Relaxed point defects in SbP3N6 (P-43m)

Each is one defect in a periodic cell, named by the atoms that it adds and removes. Nearby atoms may have rearranged, and its site needn't be the most stable one. Unless it was free, the lattice is the bulk crystal's, which may come from another functional.

One interstitial N atom (N49P24Sb8, charge -1), loosely relaxed in r2SCAN+rVV10:
81
Lattice="8.2822 8.2822 0 8.2822 0 -8.2822 0 8.2822 -8.2822" pbc="T T T"
Sb 9.671 9.671 -15.949
Sb 15.531 15.527 -15.044
N 8.803 8.805 -14.377
N 9.283 9.282 -13.083
N 7.102 7.103 -12.977
P 10.4 8.214 -12.396
P 8.217 10.398 -12.394
P 8.278 6.121 -12.344
P 6.12 8.278 -12.344
N 9.5 7.018 -11.657
N 7.018 9.499 -11.658
N 7.64 5.305 -11.158
N 5.307 7.639 -11.156
N 11.145 8.929 -11.191
N 8.928 11.137 -11.183
P 8.294 4.107 -10.37
P 4.11 8.295 -10.37
P 12.4 8.327 -10.431
P 8.326 12.397 -10.43
Sb 15.182 9.564 -9.654
Sb 9.569 15.181 -9.654
Sb 9.685 6.918 -9.546
N 11.768 7.139 -9.465
N 13.085 9.498 -9.473
Sb 6.924 9.681 -9.546
N 7.138 11.766 -9.464
N 9.497 13.084 -9.473
N 7.128 3.405 -9.408
N 9.468 4.821 -9.43
N 3.408 7.13 -9.407
N 4.824 9.469 -9.43
N 5.357 5.356 -8.889
N 11.173 11.172 -8.866
P 6.147 4.127 -8.269
P 4.129 6.147 -8.268
P 12.462 6.208 -8.251
P 12.42 10.416 -8.261
P 10.416 12.42 -8.262
P 6.207 12.462 -8.251
P 10.438 4.226 -8.217
P 4.227 10.438 -8.217
N 11.12 5.539 -7.658
N 5.537 11.122 -7.655
N 5.359 2.912 -7.64
N 2.912 5.359 -7.641
N 9.468 3.457 -7.105
N 7.111 4.82 -7.107
N 4.822 7.111 -7.106
N 13.178 7.165 -7.132
N 3.457 9.466 -7.106
N 11.75 9.454 -7.087
N 9.454 11.751 -7.087
N 7.166 13.177 -7.133
Sb 6.916 6.912 -6.923
Sb 9.661 9.661 -6.923
P 12.467 8.264 -6.151
P 8.264 12.468 -6.152
P 8.286 4.123 -6.132
P 4.122 8.284 -6.131
N 0.592 5.416 -5.351
N 8.911 5.397 -5.414
N 5.39 8.914 -5.407
N 5.413 0.594 -5.348
N 7.628 2.986 -5.278
N 2.984 7.622 -5.281
N 11.242 7.676 -5.335
N 7.676 11.244 -5.334
N 7.108 7.109 -4.829
N 9.48 9.48 -4.832
P 8.308 6.156 -4.169
P 6.156 8.309 -4.167
P 10.44 8.306 -4.136
P 8.306 10.44 -4.136
N 9.461 7.132 -3.473
N 7.132 9.462 -3.474
N 2.887 0.642 -2.872
N 0.641 2.885 -2.871
N 7.737 5.368 -2.921
N 5.375 7.737 -2.914
N 5.272 5.272 -0.603
N 3.035 3.035 -0.51

One interstitial N atom (N49P24Sb8, charge +2, atomic moments summing to 0.7 μB), loosely relaxed in r2SCAN+rVV10:
81
Lattice="8.2822 8.2822 0 8.2822 0 -8.2822 0 8.2822 -8.2822" pbc="T T T"
Sb 9.791 9.791 -16.112
Sb 15.247 15.244 -15.193
N 8.862 8.867 -14.109
N 7.122 7.123 -13.067
N 9.276 9.276 -13.033
P 8.272 6.117 -12.398
P 6.118 8.273 -12.396
P 10.538 8.106 -12.343
P 8.109 10.537 -12.34
N 9.48 7.051 -11.695
N 7.053 9.48 -11.693
N 7.649 5.359 -11.17
N 5.364 7.648 -11.166
N 11.206 8.893 -11.18
N 8.898 11.203 -11.176
P 8.281 4.142 -10.391
P 4.144 8.281 -10.391
P 12.456 8.295 -10.382
P 8.297 12.455 -10.382
Sb 9.634 6.967 -9.568
Sb 6.967 9.634 -9.567
Sb 15.2 9.634 -9.642
Sb 9.635 15.199 -9.642
N 9.482 4.864 -9.454
N 4.864 9.481 -9.453
N 7.136 3.455 -9.409
N 3.456 7.135 -9.41
N 11.744 7.132 -9.428
N 13.114 9.473 -9.437
N 7.132 11.744 -9.43
N 9.473 13.114 -9.435
N 5.374 5.373 -8.906
N 11.193 11.192 -8.885
P 6.142 4.15 -8.27
P 4.151 6.142 -8.27
P 12.467 6.185 -8.269
P 12.426 10.43 -8.258
P 10.431 12.425 -8.257
P 6.185 12.466 -8.27
P 10.406 4.232 -8.244
P 4.232 10.406 -8.244
N 5.377 2.919 -7.648
N 2.92 5.376 -7.648
N 11.247 5.387 -7.637
N 5.388 11.246 -7.636
N 9.424 3.473 -7.144
N 7.103 4.849 -7.1
N 4.851 7.105 -7.101
N 13.14 7.138 -7.098
N 3.473 9.425 -7.143
N 11.74 9.457 -7.097
N 9.458 11.738 -7.096
N 7.139 13.138 -7.099
Sb 6.954 6.951 -6.936
Sb 9.639 9.637 -6.912
P 8.267 4.158 -6.151
P 4.157 8.267 -6.152
P 12.432 8.298 -6.132
P 8.298 12.431 -6.133
N 7.627 2.945 -5.353
N 0.624 5.387 -5.355
N 8.907 5.359 -5.36
N 2.942 7.625 -5.358
N 5.354 8.909 -5.355
N 5.383 0.627 -5.35
N 11.217 7.679 -5.339
N 7.679 11.219 -5.336
N 7.12 7.12 -4.83
N 9.469 9.469 -4.808
P 8.292 6.158 -4.138
P 6.157 8.292 -4.137
P 10.427 8.297 -4.121
P 8.297 10.426 -4.12
N 9.461 7.118 -3.451
N 7.117 9.46 -3.451
N 2.902 0.625 -2.862
N 0.625 2.897 -2.859
N 7.685 5.386 -2.895
N 5.39 7.683 -2.892
N 5.389 5.388 -0.621
N 2.87 2.87 -0.526

One interstitial Sb atom (N48P24Sb9, charge +3), loosely relaxed in r2SCAN+rVV10:
81
Lattice="8.2822 8.2822 0 8.2822 0 -8.2822 0 8.2822 -8.2822" pbc="T T T"
Sb 9.587 9.595 -15.196
Sb 15.224 15.215 -15.207
N 7.047 7.045 -13.058
N 9.378 9.373 -13.105
P 8.319 6.17 -12.433
P 10.395 8.231 -12.438
P 6.17 8.315 -12.434
P 8.231 10.388 -12.443
N 9.446 7.071 -11.676
N 7.072 9.442 -11.677
N 11.257 8.89 -11.296
N 8.886 11.258 -11.305
N 7.559 5.319 -11.211
N 5.327 7.553 -11.207
Sb 13.705 13.701 -11.193
P 8.276 4.031 -10.414
P 4.035 8.269 -10.414
P 12.432 8.322 -10.434
P 8.323 12.424 -10.431
Sb 9.403 15.137 -9.754
Sb 15.153 9.413 -9.748
N 7.022 3.384 -9.546
N 9.387 4.777 -9.486
Sb 9.699 6.87 -9.465
N 3.383 7.018 -9.547
N 11.773 7.138 -9.495
N 4.781 9.381 -9.483
N 13.086 9.498 -9.459
Sb 6.879 9.691 -9.467
N 7.137 11.766 -9.497
N 9.5 13.074 -9.456
N 5.382 5.38 -9.056
N 11.081 11.073 -8.867
P 6.162 4.079 -8.314
P 10.381 4.142 -8.303
P 4.079 6.158 -8.316
P 12.4 6.155 -8.312
P 4.146 10.377 -8.3
P 12.392 10.402 -8.272
P 6.157 12.393 -8.312
P 10.406 12.382 -8.271
N 11.007 5.536 -7.798
N 5.536 11.006 -7.792
N 5.261 3.001 -7.655
N 3.005 5.252 -7.656
N 7.104 4.818 -7.185
N 4.818 7.097 -7.185
N 9.442 3.431 -7.139
N 13.129 7.078 -7.132
N 3.431 9.436 -7.137
N 11.754 9.413 -7.11
N 9.419 11.745 -7.107
N 7.082 13.119 -7.132
Sb 9.664 9.655 -7.049
Sb 6.933 6.935 -6.93
P 8.245 4.086 -6.18
P 4.091 8.241 -6.178
P 12.438 8.251 -6.163
P 8.257 12.434 -6.161
N 7.632 2.822 -5.45
N 5.381 0.6 -5.374
N 8.837 5.296 -5.357
N 0.6 5.386 -5.38
N 2.84 7.624 -5.434
N 11.242 7.608 -5.37
N 5.318 8.831 -5.374
N 7.61 11.245 -5.361
N 9.476 9.473 -4.936
N 7.062 7.055 -4.844
P 8.286 6.16 -4.173
P 6.163 8.279 -4.173
P 10.42 8.308 -4.222
P 8.311 10.415 -4.22
N 9.446 7.161 -3.542
N 7.163 9.439 -3.541
N 2.922 0.653 -2.991
N 0.656 2.911 -2.985
N 7.793 5.523 -2.782
N 5.517 7.781 -2.794
N 3.023 3.018 -0.597
N 5.245 5.241 -0.613

One interstitial P atom (N48P25Sb8, charge +3), loosely relaxed in r2SCAN+rVV10:
81
Lattice="8.2822 8.2822 0 8.2822 0 -8.2822 0 8.2822 -8.2822" pbc="T T T"
Sb 9.646 9.637 -15.278
Sb 15.218 15.207 -15.281
N 7.122 7.12 -13.182
N 9.442 9.44 -13.182
P 8.279 6.151 -12.473
P 6.156 8.273 -12.466
P 10.414 8.285 -12.475
P 8.285 10.407 -12.475
N 9.455 7.111 -11.783
N 7.117 9.447 -11.767
N 7.634 5.393 -11.23
N 5.388 7.616 -11.235
N 11.176 8.932 -11.235
N 8.944 11.182 -11.248
P 8.269 4.169 -10.461
P 4.169 8.251 -10.462
P 12.397 8.295 -10.462
P 8.313 12.393 -10.464
P 12.372 12.46 -10.108
Sb 9.62 6.942 -9.682
Sb 15.258 9.588 -9.698
Sb 9.574 15.252 -9.711
Sb 6.948 9.61 -9.648
N 7.053 3.453 -9.523
N 9.425 4.837 -9.484
N 3.448 7.023 -9.523
N 11.726 7.141 -9.482
N 4.836 9.407 -9.488
N 13.113 9.514 -9.525
N 7.158 11.726 -9.491
N 9.549 13.104 -9.526
N 5.082 5.081 -8.929
N 11.48 11.475 -8.923
P 6.162 12.425 -8.35
P 10.411 4.137 -8.337
P 12.428 6.152 -8.339
P 4.139 10.402 -8.347
P 6.207 4.029 -8.236
P 4.035 6.198 -8.215
P 12.54 10.356 -8.234
P 10.364 12.522 -8.209
N 5.38 11.184 -7.766
N 11.212 5.352 -7.73
N 5.527 2.758 -7.598
N 2.777 5.502 -7.564
N 9.422 3.459 -7.172
N 7.082 4.872 -7.173
N 4.88 7.089 -7.171
N 13.111 7.139 -7.174
N 3.468 9.424 -7.173
N 11.7 9.479 -7.174
N 9.471 11.678 -7.168
N 7.141 13.101 -7.179
Sb 7.014 6.999 -6.881
Sb 9.579 9.538 -6.879
P 8.279 4.15 -6.193
P 4.162 8.287 -6.189
P 12.416 8.281 -6.196
P 8.273 12.403 -6.189
N 8.86 5.426 -5.46
N 11.126 7.708 -5.477
N 5.429 8.877 -5.453
N 7.675 11.142 -5.451
N 5.323 0.615 -5.375
N 7.657 2.953 -5.385
N 0.612 5.324 -5.389
N 2.96 7.666 -5.389
N 7.107 7.107 -4.818
N 9.454 9.461 -4.822
P 8.292 6.146 -4.172
P 6.142 8.29 -4.168
P 10.42 8.279 -4.178
P 8.27 10.424 -4.173
N 9.477 7.094 -3.502
N 7.097 9.467 -3.491
N 2.923 0.568 -2.938
N 0.582 2.922 -2.939
N 7.723 5.375 -2.918
N 5.359 7.694 -2.938
N 2.881 2.878 -0.656
N 5.4 5.396 -0.662

One interstitial P atom (N48P25Sb8, charge +2, atomic moments summing to 0.5 μB), loosely relaxed in r2SCAN+rVV10:
81
Lattice="8.2822 8.2822 0 8.2822 0 -8.2822 0 8.2822 -8.2822" pbc="T T T"
Sb 9.65 9.644 -15.284
Sb 15.206 15.194 -15.283
N 7.112 7.109 -13.18
N 9.455 9.452 -13.18
P 8.279 6.146 -12.474
P 6.151 8.27 -12.465
P 10.418 8.287 -12.473
P 8.289 10.413 -12.471
N 9.452 7.113 -11.788
N 7.12 9.444 -11.779
N 7.648 5.396 -11.219
N 5.402 7.633 -11.212
N 11.169 8.919 -11.218
N 8.927 11.17 -11.223
P 8.284 4.165 -10.455
P 4.169 8.273 -10.456
P 12.4 8.281 -10.456
P 8.289 12.395 -10.455
P 12.423 12.423 -10.166
Sb 9.615 6.948 -9.683
Sb 6.947 9.613 -9.668
Sb 15.254 9.599 -9.677
Sb 9.594 15.237 -9.685
N 7.102 3.451 -9.494
N 9.45 4.841 -9.493
N 3.446 7.096 -9.491
N 11.724 7.117 -9.49
N 4.84 9.443 -9.495
N 13.12 9.463 -9.497
N 7.119 11.72 -9.498
N 9.469 13.108 -9.488
N 5.097 5.095 -8.96
N 11.471 11.464 -8.959
P 6.204 4.042 -8.254
P 10.414 4.14 -8.329
P 12.425 6.149 -8.329
P 4.142 10.41 -8.333
P 12.529 10.361 -8.257
P 6.154 12.421 -8.335
P 4.041 6.199 -8.25
P 10.364 12.516 -8.245
N 11.211 5.353 -7.714
N 5.365 11.199 -7.726
N 5.521 2.764 -7.628
N 2.773 5.505 -7.616
N 9.423 3.465 -7.168
N 7.076 4.872 -7.169
N 4.877 7.076 -7.171
N 13.103 7.137 -7.164
N 3.47 9.423 -7.168
N 11.701 9.487 -7.173
N 9.487 11.679 -7.168
N 7.144 13.093 -7.172
Sb 7.005 6.998 -6.882
Sb 9.582 9.543 -6.879
P 8.277 4.158 -6.192
P 4.166 8.279 -6.194
P 12.406 8.284 -6.194
P 8.284 12.395 -6.193
N 8.866 5.436 -5.467
N 11.111 7.707 -5.485
N 5.441 8.868 -5.466
N 7.684 11.131 -5.458
N 5.314 0.613 -5.37
N 7.662 2.958 -5.382
N 0.617 5.319 -5.388
N 2.964 7.665 -5.385
N 7.12 7.117 -4.819
N 9.443 9.448 -4.818
P 8.294 6.143 -4.17
P 6.144 8.29 -4.169
P 10.42 8.274 -4.173
P 8.268 10.421 -4.169
N 9.48 7.088 -3.489
N 7.09 9.471 -3.482
N 2.94 0.588 -2.96
N 5.351 7.682 -2.953
N 0.593 2.926 -2.948
N 7.699 5.359 -2.941
N 2.876 2.874 -0.641
N 5.406 5.403 -0.643

Sb in place of one P atom (N48P23Sb9, charge -2), loosely relaxed in r2SCAN+rVV10:
80
Lattice="8.2822 8.2822 0 8.2822 0 -8.2822 0 8.2822 -8.2822" pbc="T T T"
Sb 15.33 15.53 -15.316
Sb 9.092 9.413 -15.209
N 7.143 7.198 -13.213
N 9.36 9.445 -13.097
P 8.24 6.147 -12.521
P 6.151 8.286 -12.405
P 10.371 8.284 -12.45
P 8.217 10.391 -12.313
N 9.417 7.082 -11.788
N 7.114 9.38 -11.592
N 7.501 5.354 -11.369
N 5.335 7.492 -11.307
N 11.083 8.828 -11.115
N 8.937 11.18 -11.138
P 8.208 4.25 -10.495
P 4.201 8.147 -10.434
P 12.428 8.274 -10.438
P 8.321 12.449 -10.414
Sb 9.674 7.137 -9.707
Sb 9.654 15.259 -9.693
N 9.319 5.042 -9.572
Sb 15.233 9.697 -9.572
N 7.102 3.515 -9.473
N 4.948 9.243 -9.465
N 13.118 9.478 -9.512
N 7.109 11.802 -9.516
N 3.466 7.037 -9.438
N 11.785 7.122 -9.439
Sb 6.975 9.71 -9.438
N 9.474 13.145 -9.437
N 11.223 11.233 -8.973
N 5.391 5.397 -8.886
P 6.144 4.156 -8.278
P 4.233 10.239 -8.325
P 12.418 10.434 -8.338
P 6.181 12.401 -8.265
P 10.425 12.419 -8.29
Sb 10.451 4.1 -8.229
P 4.143 6.131 -8.233
P 12.466 6.234 -8.193
N 5.57 10.985 -7.803
N 5.393 2.888 -7.722
N 2.948 5.315 -7.611
N 11.207 5.667 -7.403
N 13.233 7.303 -7.155
N 3.543 9.414 -7.151
N 9.457 11.694 -7.153
N 4.835 7.069 -7.055
N 11.741 9.519 -7.133
N 7.1 13.043 -7.115
N 9.157 3.211 -7.008
N 7.019 4.803 -7.031
Sb 6.913 6.913 -6.945
Sb 9.627 9.609 -6.869
P 4.162 8.332 -6.161
P 8.261 12.403 -6.199
P 12.482 8.4 -6.145
P 8.127 4.056 -6.038
N 0.634 5.329 -5.405
N 8.886 5.297 -5.395
N 11.232 7.741 -5.426
N 5.441 8.907 -5.396
N 7.722 11.133 -5.397
N 5.336 0.752 -5.262
N 2.985 7.702 -5.302
N 7.454 2.979 -5.109
N 7.158 7.116 -4.85
N 9.533 9.495 -4.77
P 8.33 6.14 -4.181
P 6.19 8.292 -4.157
P 10.476 8.278 -4.152
P 8.315 10.426 -4.119
N 9.522 7.078 -3.543
N 7.17 9.427 -3.43
N 5.348 7.669 -2.97
N 2.94 0.525 -2.865
N 0.594 2.978 -2.9
N 7.73 5.411 -2.915
N 3.163 2.777 -0.88
N 5.252 5.269 -0.54

Sb in place of one P atom (N48P23Sb9, charge -1, atomic moments summing to 0.5 μB), loosely relaxed in r2SCAN+rVV10:
80
Lattice="8.2822 8.2822 0 8.2822 0 -8.2822 0 8.2822 -8.2822" pbc="T T T"
Sb 15.328 15.301 -15.287
Sb 9.326 9.419 -15.186
N 7.134 7.191 -13.201
N 9.387 9.454 -13.082
P 8.239 6.157 -12.514
P 6.146 8.289 -12.409
P 10.372 8.279 -12.437
P 8.223 10.394 -12.32
N 9.414 7.085 -11.781
N 7.123 9.376 -11.602
N 7.506 5.335 -11.39
N 5.333 7.514 -11.298
N 11.097 8.825 -11.123
N 8.919 11.181 -11.131
P 8.212 4.245 -10.501
P 4.193 8.159 -10.428
P 12.434 8.272 -10.437
P 8.307 12.452 -10.407
Sb 9.672 7.148 -9.7
Sb 9.65 15.261 -9.702
N 9.311 5.057 -9.58
Sb 15.228 9.701 -9.589
N 7.103 3.518 -9.484
N 13.116 9.48 -9.522
Sb 6.984 9.692 -9.472
N 7.102 11.795 -9.494
N 3.461 7.041 -9.439
N 11.779 7.133 -9.432
N 4.94 9.252 -9.442
N 9.465 13.149 -9.433
N 11.219 11.232 -8.958
N 5.393 5.399 -8.87
P 6.152 4.151 -8.284
P 4.212 10.26 -8.329
P 12.424 10.432 -8.343
P 6.147 12.402 -8.28
P 10.422 12.425 -8.287
Sb 10.45 4.127 -8.247
P 4.139 6.132 -8.232
P 12.459 6.244 -8.196
N 5.51 11.028 -7.771
N 5.411 2.873 -7.733
N 2.941 5.322 -7.607
N 11.217 5.664 -7.397
N 9.441 11.7 -7.154
N 4.832 7.083 -7.06
N 13.243 7.283 -7.149
N 3.502 9.424 -7.135
N 11.754 9.507 -7.141
N 7.075 13.068 -7.106
N 9.206 3.212 -7.002
N 7.045 4.789 -7.044
Sb 6.922 6.898 -6.955
Sb 9.646 9.596 -6.884
P 8.269 12.408 -6.189
P 4.155 8.318 -6.149
P 12.493 8.394 -6.146
P 8.147 4.044 -6.044
N 0.61 5.393 -5.458
N 8.882 5.289 -5.381
N 11.237 7.75 -5.42
N 5.41 8.915 -5.378
N 7.708 11.171 -5.374
N 5.358 0.751 -5.283
N 2.938 7.7 -5.336
N 7.468 2.951 -5.14
N 7.154 7.12 -4.856
N 9.521 9.495 -4.783
P 8.319 6.138 -4.176
P 6.185 8.291 -4.155
P 10.472 8.286 -4.151
P 8.315 10.431 -4.117
N 9.514 7.083 -3.532
N 7.163 9.433 -3.434
N 5.353 7.66 -2.964
N 2.931 0.533 -2.86
N 0.606 2.971 -2.894
N 7.716 5.416 -2.905
N 3.11 2.75 -0.877
N 5.269 5.305 -0.555

P in place of one Sb atom (N48P25Sb7, charge +2), loosely relaxed in r2SCAN+rVV10:
80
Lattice="8.2822 8.2822 0 8.2822 0 -8.2822 0 8.2822 -8.2822" pbc="T T T"
Sb 15.201 15.197 -15.26
P 10.263 10.26 -14.589
N 9.619 9.616 -13.258
N 7.045 7.044 -13.128
P 8.267 6.156 -12.446
P 10.489 8.225 -12.446
P 6.158 8.268 -12.447
P 8.228 10.486 -12.445
N 9.389 7.223 -11.806
N 7.225 9.388 -11.806
N 11.245 8.908 -11.268
N 8.91 11.241 -11.265
N 7.801 5.495 -11.068
N 5.495 7.8 -11.07
P 8.271 4.115 -10.409
P 4.117 8.269 -10.409
P 12.424 8.257 -10.416
P 8.26 12.422 -10.415
Sb 9.509 6.877 -9.687
Sb 6.879 9.508 -9.687
Sb 15.19 9.582 -9.657
Sb 9.581 15.195 -9.649
N 7.054 3.432 -9.517
N 3.434 7.049 -9.52
N 11.679 7.093 -9.475
N 7.095 11.679 -9.476
N 13.092 9.43 -9.447
N 9.432 13.093 -9.445
N 9.391 4.758 -9.343
N 4.76 9.39 -9.343
N 11.148 11.146 -8.94
N 5.488 5.484 -8.8
P 6.151 4.118 -8.309
P 10.491 4.125 -8.338
P 4.121 6.148 -8.311
P 12.426 6.151 -8.314
P 12.39 10.406 -8.298
P 4.126 10.489 -8.339
P 6.153 12.425 -8.315
P 10.408 12.389 -8.298
N 5.316 2.947 -7.692
N 2.95 5.314 -7.693
N 11.241 5.31 -7.658
N 5.313 11.238 -7.66
N 7.213 4.758 -7.179
N 4.759 7.212 -7.18
N 13.101 7.123 -7.142
N 11.723 9.45 -7.114
N 9.452 11.722 -7.114
N 7.126 13.098 -7.143
Sb 6.879 6.878 -7.043
Sb 9.627 9.627 -6.95
N 9.623 3.313 -6.945
N 3.315 9.618 -6.947
P 12.397 8.271 -6.16
P 8.271 12.394 -6.16
P 8.222 4.123 -6.081
P 4.124 8.219 -6.08
N 7.541 2.904 -5.38
N 2.906 7.534 -5.38
N 11.163 7.631 -5.406
N 7.63 11.159 -5.408
N 5.323 0.598 -5.338
N 0.597 5.32 -5.336
N 8.901 5.309 -5.331
N 5.309 8.898 -5.33
N 7.095 7.093 -4.886
N 9.459 9.457 -4.85
P 10.41 8.275 -4.173
P 8.276 10.409 -4.175
P 8.261 6.154 -4.142
P 6.155 8.258 -4.141
N 9.432 7.124 -3.469
N 7.127 9.43 -3.472
N 2.949 0.603 -2.964
N 0.604 2.948 -2.967
N 7.657 5.397 -2.888
N 5.4 7.654 -2.886
N 2.909 2.908 -0.743
N 5.39 5.388 -0.645

P in place of one Sb atom (N48P25Sb7, charge +1, atomic moments summing to 0.6 μB), loosely relaxed in r2SCAN+rVV10:
80
Lattice="8.2822 8.2822 0 8.2822 0 -8.2822 0 8.2822 -8.2822" pbc="T T T"
Sb 15.198 15.196 -15.24
P 9.97 9.969 -14.882
N 9.598 9.596 -13.244
N 7.064 7.063 -13.121
P 10.46 8.279 -12.462
P 8.281 10.458 -12.462
P 8.281 6.164 -12.439
P 6.166 8.282 -12.44
N 9.407 7.214 -11.794
N 7.216 9.406 -11.793
N 11.226 8.915 -11.251
N 8.915 11.223 -11.249
N 7.783 5.474 -11.091
N 5.477 7.786 -11.09
P 8.282 4.125 -10.402
P 4.126 8.283 -10.403
P 12.415 8.268 -10.422
P 8.267 12.412 -10.422
Sb 9.54 6.886 -9.679
Sb 6.892 9.532 -9.675
Sb 15.206 9.591 -9.64
Sb 9.602 15.196 -9.648
N 7.068 3.436 -9.505
N 3.441 7.065 -9.506
N 11.692 7.096 -9.473
N 13.1 9.436 -9.45
N 7.097 11.688 -9.474
N 9.409 4.772 -9.354
N 4.775 9.408 -9.355
N 9.436 13.095 -9.449
N 11.165 11.163 -8.927
N 5.457 5.454 -8.817
P 6.161 4.125 -8.297
P 10.46 4.108 -8.288
P 12.416 6.145 -8.304
P 4.127 6.158 -8.297
P 12.403 10.408 -8.295
P 4.109 10.458 -8.288
P 6.147 12.414 -8.305
P 10.41 12.401 -8.294
N 5.335 2.936 -7.687
N 2.939 5.333 -7.687
N 11.222 5.324 -7.654
N 5.326 11.219 -7.656
N 7.206 4.775 -7.166
N 4.777 7.204 -7.166
N 13.101 7.121 -7.136
N 11.726 9.453 -7.112
N 9.455 11.724 -7.111
N 7.123 13.099 -7.137
N 9.598 3.327 -6.969
Sb 6.893 6.891 -7.009
N 3.328 9.595 -6.97
Sb 9.624 9.623 -6.946
P 12.405 8.274 -6.157
P 8.274 12.402 -6.158
P 8.274 4.109 -6.112
P 4.11 8.272 -6.113
N 7.581 2.914 -5.372
N 2.917 7.577 -5.371
N 11.169 7.642 -5.399
N 7.642 11.167 -5.4
N 5.331 0.605 -5.341
N 0.603 5.329 -5.341
N 8.906 5.325 -5.349
N 5.326 8.905 -5.349
N 7.098 7.097 -4.87
N 9.458 9.457 -4.842
P 10.412 8.276 -4.164
P 8.276 10.411 -4.165
P 8.27 6.146 -4.149
P 6.148 8.27 -4.149
N 9.437 7.121 -3.467
N 7.121 9.437 -3.465
N 2.944 0.609 -2.955
N 0.608 2.944 -2.956
N 7.663 5.384 -2.899
N 5.387 7.664 -2.898
N 2.916 2.915 -0.704
N 5.378 5.376 -0.634
